Relaxed crystal structures

ThB2O5 (P3121), relaxed in r2SCAN:
{"group": "P3_121", "cell": {"a": 6.513, "c": 6.453}, "sites": [["Th", "3a", 0.3994, 0, "1/3"], ["B", "3a", 0.8862, 0, "1/3"], ["B", "3b", 0.418, 0, "5/6"], ["O", "3b", 0.9453, 0, "5/6"], ["O", "6c", 0.1295, 0.5972, 0.3214], ["O", "6c", 0.1566, 0.3546, 0.0381]]}

HfB2O5 (P3121), relaxed in r2SCAN:
{"group": "P3_121", "cell": {"a": 6.113, "c": 6.185}, "sites": [["Hf", "3a", 0.417, 0, "1/3"], ["B", "3a", 0.885, 0, "1/3"], ["B", "3b", 0.4369, 0, "5/6"], ["O", "3b", 0.9297, 0, "5/6"], ["O", "6c", 0.1287, 0.6142, 0.3412], ["O", "6c", 0.1706, 0.3741, 0.0421]]}

YSiBO5 (P3121), relaxed in r2SCAN:
{"group": "P3_121", "cell": {"a": 6.58, "c": 6.678}, "sites": [["Y", "3a", 0.4132, 0, "1/3"], ["B", "3a", 0.8901, 0, "1/3"], ["Si", "3b", 0.4313, 0, "5/6"], ["O", "3b", 0.9548, 0, "5/6"], ["O", "6c", 0.1377, 0.619, 0.3401], ["O", "6c", 0.1616, 0.3567, 0.0312]]}

LiBO2 (P3121), relaxed in r2SCAN:
{"group": "P3_121", "cell": {"a": 4.386, "c": 10.68}, "sites": [["Li", "3a", 0.4494, 0, "1/3"], ["Li", "3b", 0.2277, 0, "5/6"], ["B", "6c", 0.1722, 0.3351, 0.3791], ["O", "3a", 0.8666, 0, "1/3"], ["O", "3b", 0.6882, 0, "5/6"], ["O", "6c", 0.0389, 0.5845, 0.3842]]}
